Relaxed structures from a DFT study of a Si dangling bond (backed by three C) near the interface of Al2O3 on 4H-SiC(0001)

They can include metastable forms and reference structures, such as a clean host or a free molecule. Learned potentials proposed many of the starting structures, and made any amorphous part.

A periodic cell (Al100C150H7O162Si150, charge -1), relaxed in HSE06:
569
Lattice="10.6706 11.0892 0 -11.5242 11.0892 0 0.2194 0.2714 24.2736" pbc="T T T"
C -3.358 11.877 0.128
C 7.74 11.877 0.126
C -0.782 3.074 0.226
C -3.794 3.738 0.218
C -4.622 6.647 0.229
C 0.426 8.2 0.211
C -5.522 9.618 0.187
C 5.576 9.618 0.188
C -1.209 14.162 0.227
C -4.222 14.827 0.22
C -7.253 15.519 0.184
C 3.845 15.518 0.184
C -5.05 17.736 0.232
C -0.003 19.289 0.211
C 0.045 0.082 0.291
C -7.678 7.508 0.281
C 3.419 7.509 0.282
C -2.43 8.903 0.257
C -8.521 10.471 0.274
C 2.578 10.471 0.276
C -0.381 11.17 0.293
C -6.361 12.598 0.323
C 4.737 12.598 0.324
C -2.858 19.992 0.259
C 2.204 2.328 0.375
C 1.28 5.228 0.37
C -1.647 5.97 0.432
C 1.778 13.417 0.374
C 0.853 16.316 0.37
C -2.075 17.059 0.434
Si -2.501 2.512 0.798
Si -6.369 6.182 0.773
Si 4.728 6.183 0.777
Si -4.214 8.392 0.798
Si 6.883 8.392 0.802
Si -5.051 11.345 0.811
Si 6.048 11.345 0.812
Si -2.928 13.601 0.799
Si 0.448 1.832 0.888
Si -3.376 5.44 0.909
Si 1.693 7.007 0.873
Si -7.188 9.202 0.908
Si 3.91 9.201 0.911
Si -10.235 9.891 0.887
Si 0.864 9.89 0.889
Si -2.108 10.671 0.861
Si 8.989 10.672 0.862
Si 0.022 12.92 0.887
Si 5.171 14.35 0.852
Si -5.928 14.351 0.853
Si -3.804 16.529 0.913
Si 1.265 18.096 0.871
Si 2.625 4.047 1.008
Si -1.193 7.691 0.993
Si -8.045 12.153 0.989
Si 3.053 12.152 0.99
Si 2.198 15.135 1.006
Si -1.622 18.78 0.995
Si -0.401 4.732 1.059
Si -0.829 15.821 1.06
C -2.507 2.513 2.728
C -6.371 6.217 2.709
C 4.726 6.217 2.711
C -4.2 8.43 2.716
C 6.896 8.43 2.72
C -5.065 11.378 2.728
C 6.034 11.377 2.73
C -2.933 13.603 2.728
C 0.481 1.796 2.78
C -3.374 5.463 2.793
C 1.741 6.96 2.778
C -1.224 7.699 2.846
C -7.217 9.198 2.78
C 3.881 9.197 2.783
C -10.193 9.917 2.778
C 0.906 9.917 2.779
C -2.084 10.66 2.757
C 9.012 10.659 2.759
C -8.061 12.14 2.831
C 3.037 12.139 2.832
C 0.056 12.885 2.78
C -5.931 14.351 2.756
C 5.167 14.35 2.755
C -3.802 16.552 2.795
C 1.313 18.049 2.776
C -1.653 18.787 2.848
C 2.608 4.018 2.852
C -0.388 4.733 2.888
C 2.181 15.106 2.851
C -0.816 15.822 2.889
Si -1.238 1.294 3.398
Si -2.109 4.226 3.437
Si -5.088 4.988 3.392
Si 3.038 5.752 3.423
Si -2.945 7.196 3.41
Si -5.921 7.941 3.36
Si 5.176 7.939 3.367
Si -8.92 8.684 3.413
Si 2.179 8.683 3.418
Si -0.806 9.433 3.421
Si -3.79 10.154 3.379
Si 7.306 10.152 3.385
Si -6.762 10.903 3.416
Si 4.336 10.902 3.42
Si -9.778 11.639 3.421
Si 1.321 11.639 3.422
Si -1.664 12.385 3.397
Si -4.641 13.11 3.37
Si 6.457 13.108 3.37
Si -7.621 13.871 3.441
Si 3.477 13.87 3.439
Si -2.538 15.317 3.439
Si -5.516 16.078 3.397
Si 2.611 16.841 3.418
Si -3.375 18.285 3.416
Si -1.235 20.522 3.422
Si 0.902 3.503 3.466
Si 0.053 6.471 3.466
Si 0.474 14.592 3.465
Si -0.376 17.56 3.465
C -1.235 1.293 5.296
C 0.905 3.502 5.337
C -2.097 4.237 5.32
C 3.038 5.736 5.312
C 0.052 6.465 5.338
C -2.946 7.204 5.299
C -5.927 7.942 5.268
C 5.169 7.94 5.274
C 2.183 8.68 5.308
C -0.804 9.433 5.305
C -3.794 10.155 5.277
C 7.302 10.152 5.284
C -6.777 10.9 5.299
C 4.32 10.9 5.303
C -9.772 11.637 5.306
C 1.326 11.638 5.308
C -1.661 12.385 5.294
C -4.649 13.113 5.274
C 6.449 13.111 5.277
C -7.629 13.861 5.32
C 3.469 13.861 5.319
C 0.478 14.593 5.337
C -2.527 15.329 5.323
C -5.513 16.08 5.291
C 5.587 16.079 5.287
C 2.61 16.826 5.308
C -0.377 17.555 5.338
C -3.376 18.292 5.306
C 1.754 19.769 5.303
C -1.233 20.52 5.307
Si 0.473 1.776 5.939
Si 2.614 4.008 5.947
Si -0.383 4.736 5.95
Si -3.375 5.48 5.925
Si 4.744 6.224 5.941
Si -1.236 7.704 5.93
Si -4.225 8.436 5.916
Si 6.866 8.431 5.933
Si -7.206 9.173 5.92
Si 3.894 9.171 5.932
Si 0.905 9.911 5.934
Si -2.092 10.659 5.918
Si 9.003 10.656 5.923
Si -5.071 11.389 5.913
Si 6.026 11.385 5.92
Si -8.061 12.132 5.927
Si 3.037 12.13 5.928
Si 0.046 12.866 5.939
Si -2.953 13.606 5.93
Si 8.146 13.604 5.93
Si -5.918 14.355 5.926
Si 5.181 14.353 5.921
Si 2.187 15.096 5.939
Si -0.814 15.826 5.949
Si -3.809 16.57 5.938
Si 4.318 17.314 5.923
Si 1.33 18.048 5.946
Si -1.668 18.792 5.933
Si 0.475 21 5.933
Si 1.76 6.957 5.955
C 0.477 1.772 7.818
C 2.612 4.002 7.824
C -0.383 4.735 7.829
C -3.365 5.487 7.804
C 4.741 6.222 7.82
C 1.757 6.947 7.832
C -1.236 7.707 7.803
C -4.23 8.437 7.8
C 6.86 8.428 7.819
C -7.212 9.173 7.812
C 3.888 9.173 7.82
C 0.907 9.905 7.814
C -2.094 10.659 7.8
C 9 10.655 7.806
C -5.082 11.384 7.795
C 6.016 11.383 7.803
C -8.063 12.131 7.805
C 3.036 12.133 7.808
C 0.051 12.866 7.818
C -2.956 13.606 7.815
C 8.142 13.605 7.816
C -5.915 14.358 7.806
C 5.184 14.358 7.806
C 2.187 15.092 7.821
C -0.813 15.825 7.828
C -3.801 16.577 7.816
C 4.318 17.313 7.81
C 1.328 18.038 7.826
C -1.667 18.794 7.807
C 0.478 20.991 7.813
Si -0.816 3.001 8.436
Si -1.66 5.988 8.444
Si -4.641 6.711 8.45
Si -2.523 8.932 8.435
Si 8.565 8.927 8.446
Si -8.491 10.413 8.449
Si -0.377 11.132 8.431
Si -3.388 11.878 8.437
Si 7.71 11.876 8.443
Si -6.351 12.632 8.424
Si 4.748 12.628 8.425
Si -9.333 13.366 8.448
Si 1.763 13.365 8.446
Si -1.247 14.091 8.436
Si 3.899 15.585 8.437
Si -0.807 22.218 8.434
Si 1.331 5.224 8.47
Si 6.434 6.7 8.505
Si 3.467 7.443 8.485
Si 0.474 8.177 8.454
Si -5.506 9.662 8.453
Si 5.591 9.658 8.469
Si 2.611 10.41 8.454
Si -4.218 14.868 8.461
Si 6.886 14.867 8.456
Si -7.199 15.591 8.466
Si 0.898 16.313 8.458
Si -2.098 17.075 8.451
Si 3.034 18.539 8.45
Si 0.04 19.265 8.45
C -0.828 2.985 10.312
C -1.644 6.007 10.313
C -4.637 6.708 10.33
C 0.472 8.172 10.342
C -2.533 8.942 10.31
C 8.563 8.935 10.319
C -0.376 11.122 10.309
C -3.413 11.871 10.33
C 7.688 11.872 10.339
C -6.349 12.634 10.291
C 4.749 12.644 10.295
C -1.26 14.077 10.313
C -7.204 15.563 10.332
C 3.902 15.579 10.33
C -2.076 17.09 10.319
C 3.024 18.531 10.345
C 0.051 19.25 10.342
C -0.803 22.2 10.313
C 1.328 5.205 10.376
C 3.441 7.451 10.356
C -5.52 9.651 10.354
C 5.578 9.654 10.376
C -8.493 10.421 10.351
C 2.605 10.434 10.355
C -9.334 13.359 10.35
C 1.767 13.375 10.354
C -4.206 14.886 10.372
C 6.898 14.892 10.371
C 0.899 16.295 10.36
C -5.091 17.78 10.385
Si 0.472 1.756 10.893
Si 2.638 3.992 10.944
Si -0.41 4.728 10.937
Si -7.227 9.164 10.949
Si 0.902 9.889 10.944
Si 8.992 10.65 10.905
Si -2.104 10.66 10.898
Si 0.041 12.854 10.894
Si -2.979 13.593 10.893
Si 8.131 13.594 10.896
Si -5.915 14.362 10.911
Si 5.199 14.358 10.914
Si 2.198 15.096 10.941
Si -0.841 15.818 10.937
Si 4.335 17.311 10.935
Si 0.475 20.968 10.946
Si -3.315 5.555 11.031
Si 1.756 6.934 10.966
Si -1.244 7.731 10.955
Si -4.23 8.426 10.989
Si 6.859 8.4 11.008
Si 3.863 9.154 10.954
Si -5.129 11.379 10.97
Si 5.972 11.381 10.98
Si -8.036 12.153 10.953
Si 3.06 12.161 10.954
Si -3.759 16.639 11.044
Si 1.322 18.009 10.961
Si -1.676 18.811 10.957
Si 4.702 6.195 11.235
H 0.491 1.705 12.367
H 0.065 12.806 12.369
H 4.306 17.286 12.425
O -0.553 4.658 12.515
O -2.021 10.747 12.531
O 9.083 10.734 12.539
O -0.929 15.751 12.52
O 2.77 3.957 12.626
O 1.792 6.913 12.632
O -1.357 7.917 12.608
O -4.195 8.305 12.587
O 6.935 8.306 12.609
O -7.354 9.249 12.603
O 3.731 9.283 12.609
O 0.88 9.714 12.591
O -5.351 11.407 12.598
O 5.749 11.453 12.613
O -7.886 12.232 12.629
O 3.21 12.267 12.632
O -3.089 13.524 12.556
O 8.024 13.533 12.562
O -5.895 14.259 12.584
O 5.199 14.29 12.587
O 2.363 15.114 12.621
O 1.413 17.961 12.624
O -1.771 18.987 12.611
O 0.461 20.766 12.591
O -3.127 5.748 12.653
O -3.487 16.782 12.678
Al -2.989 7.442 13.537
Al -6.852 10.826 13.462
Al 4.236 10.847 13.471
Al -7.481 14.006 13.539
Al 3.613 14.009 13.543
Al 2.033 8.514 13.65
Al -2.171 15.225 13.647
Al -3.404 18.515 13.557
Al -1.71 4.055 13.672
Al -0.944 9.462 13.673
Al 9.156 12.12 13.749
Al -1.973 12.157 13.736
Al 6.489 13.445 13.741
Al -4.614 13.467 13.749
Al 1.594 19.576 13.661
Al -1.349 20.517 13.679
Al 2.711 5.491 13.818
Al 2.124 16.508 13.925
O -0.733 2.593 14.133
O -1.211 13.727 14.134
O -0.647 11.138 14.416
O 10.486 11.103 14.411
O -3.337 3.768 14.581
O -2.404 8.922 14.607
O -8.375 10.131 14.596
O 2.726 10.166 14.602
O -3.574 12.126 14.597
O 7.546 12.117 14.601
O -6.378 13.043 14.63
O 4.722 13.057 14.633
O -3.779 14.87 14.588
O -2.807 19.99 14.62
O 3.984 4.402 14.71
O 2.912 7.137 14.706
O 3.508 15.485 14.723
O 2.451 18.168 14.722
O 0.488 8.832 14.768
O 0.061 19.858 14.771
O 1.335 4.556 14.917
Al -10.002 11.035 14.873
Al 1.067 11.025 14.866
O -9.483 12.74 14.901
O 1.572 12.743 14.888
Al 0.755 2.818 15.039
O 0.841 15.632 14.956
O -1.294 5.181 15.062
O -5.953 10.474 15.138
O 5.144 10.499 15.148
Al 0.266 13.88 15.051
O -1.752 16.324 15.055
O -3.43 6.822 15.233
O -3.887 17.915 15.248
Al -3.099 5.141 15.705
Al -3.566 16.231 15.723
Al -4.417 11.19 15.773
Al 6.692 11.191 15.779
Al 0.21 5.479 15.926
Al -0.28 16.575 15.975
Al -7.279 9.62 16.062
Al 3.816 9.628 16.061
Al -2.935 8.392 16.211
Al -6.789 12.468 16.233
Al 4.322 12.458 16.234
Al -3.365 19.474 16.219
Al -7.076 15.486 16.4
Al 4.015 15.473 16.409
Al 2.846 7.173 16.459
Al 2.415 18.25 16.478
O -0.112 2.405 16.628
O 0.983 6.906 16.582
Al 0.38 8.63 16.587
O -10.51 10.667 16.624
O 0.578 10.674 16.629
O -0.574 13.484 16.642
O 0.55 17.979 16.62
Al -0.046 19.708 16.593
O -6.568 8.009 16.822
O 4.531 8.025 16.831
O 2.309 8.892 16.849
O -5.292 15.47 16.765
O 5.794 15.462 16.756
O -8.786 8.881 16.852
O -3.73 10.023 16.892
O 7.372 10.019 16.896
O -5.13 12.474 16.893
O 5.979 12.477 16.892
O -7.628 11.123 17.027
O 3.473 11.128 17.039
O -1.384 8.472 17.148
O -7.472 13.867 17.129
O 3.62 13.855 17.125
O -1.811 19.551 17.156
O -2.218 5.067 17.319
O 3.26 5.545 17.252
O -2.637 16.157 17.321
O 2.827 16.622 17.261
Al 0.244 0.951 17.547
O 0.365 4.72 17.608
Al -0.195 12.034 17.559
O -0.08 15.796 17.636
Al -1.044 3.583 17.728
O -3.802 7.457 17.708
Al -4.678 14.038 17.692
Al 6.433 14.045 17.684
O -4.229 18.545 17.721
Al -1.488 14.661 17.754
Al -9.175 10.44 17.859
Al 1.919 10.442 17.859
O -2.998 13.72 18.093
O 8.115 13.721 18.069
Al -5.465 7.786 18.197
Al 5.63 7.791 18.203
Al 1.89 5.172 18.401
Al -2.458 6.478 18.354
O -9.678 12.187 18.381
O 1.411 12.186 18.388
Al 1.454 16.256 18.409
Al -2.886 17.566 18.362
O -1.442 11.235 18.545
O 9.667 11.245 18.537
O 0.583 9.066 18.633
Al -8.244 13.202 18.569
Al 2.851 13.194 18.566
O 0.158 20.153 18.633
Al -3.967 10.317 18.677
Al 7.134 10.322 18.681
O -5.546 9.485 18.889
O 5.557 9.489 18.898
Al -1.196 9.067 18.969
Al -1.62 20.152 18.973
O -0.466 2.646 19.234
O 2.379 3.557 19.198
O -0.899 13.718 19.246
O 1.95 14.64 19.198
O -1.282 7.242 19.417
O -8.395 9.991 19.351
O 2.701 9.992 19.352
Al -2.375 12.555 19.401
Al 8.732 12.566 19.388
O -5.362 14.552 19.364
O 5.747 14.553 19.359
O -1.708 18.328 19.424
O -5.733 6.463 19.514
O 5.362 6.465 19.518
O 6.953 11.912 19.546
O -6.925 12.279 19.484
O 4.175 12.279 19.485
O -2.899 9.312 19.614
O 8.205 9.318 19.615
O -4.153 11.903 19.553
O 1.699 6.43 19.68
Al -6.785 10.469 19.674
Al 4.31 10.47 19.675
O 1.272 17.518 19.685
O -2.964 5.519 19.767
Al 1.784 8.421 19.841
O -3.392 16.603 19.77
Al 1.359 19.507 19.841
Al -4.619 5.119 19.944
Al -5.05 16.209 19.947
Al 1.013 2.844 20.112
Al 0.586 13.925 20.114
Al -5.607 13.142 20.456
Al 5.497 13.143 20.451
O -7.717 8.123 20.616
O 3.377 8.123 20.619
Al -1.669 6.295 20.922
Al -2.098 17.382 20.928
O -0.888 9.699 20.974
O -1.312 20.789 20.977
Al -6.666 6.886 21.059
Al 4.429 6.889 21.062
O -10.01 12.463 21.052
O 1.088 12.459 21.056
O 0.685 4.178 21.201
O -1.911 12.246 21.207
O 9.189 12.253 21.199
O 0.257 15.265 21.2
Al 1.506 5.811 21.425
Al -2.58 9.191 21.413
Al 8.518 9.193 21.415
O -6.587 10.321 21.44
O 4.509 10.322 21.442
Al 1.078 16.898 21.429
O 1.371 9.087 21.528
Al -0.374 11.354 21.503
Al 10.723 11.359 21.5
O 0.946 20.17 21.528
O 3.424 5.471 21.611
O -7.107 13.645 21.615
O 3.994 13.646 21.613
O 2.998 16.559 21.611
O -0.075 6.845 21.731
O -2.817 7.403 21.713
O -0.504 17.932 21.735
O -3.246 18.493 21.714
O -4.649 5.148 21.783
O -4.321 13.43 21.794
O 6.778 13.431 21.793
O -5.077 16.238 21.785
O -5.37 7.873 21.859
O 5.726 7.875 21.862
O -1.851 4.698 22.019
Al -8.069 9.327 22.047
Al 3.027 9.328 22.049
O -3.834 10.358 21.974
O 7.264 10.361 21.971
O -2.278 15.786 22.021
Al -8.542 12.534 22.136
Al 2.559 12.532 22.136
Al -3.27 12.031 22.385
Al 7.831 12.034 22.38
Al -3.44 3.959 22.524
Al -0.012 8.53 22.53
Al -5.35 9.591 22.496
Al 5.748 9.594 22.496
Al -3.868 15.048 22.526
Al -0.439 19.619 22.53
Al -4.21 6.785 22.574
Al -7.586 15.154 22.628
Al 3.515 15.153 22.626
Al -4.639 17.875 22.577
Al -0.257 4.219 22.742
Al -0.684 15.305 22.742
O -8.341 10.963 23.046
O 2.759 10.963 23.049
O -7.563 8.059 23.144
O 3.532 8.058 23.146
O -1.744 9.142 23.134
O -2.173 20.231 23.135
O 2.608 2.816 23.194
O 1.224 5.267 23.23
O -11.146 11.436 23.152
O -0.046 11.432 23.154
O 2.185 13.903 23.194
O 0.798 16.352 23.23
H -6.167 12.866 23.504
H 4.932 12.864 23.504
H -1.376 6.289 23.618
H -1.805 17.377 23.619
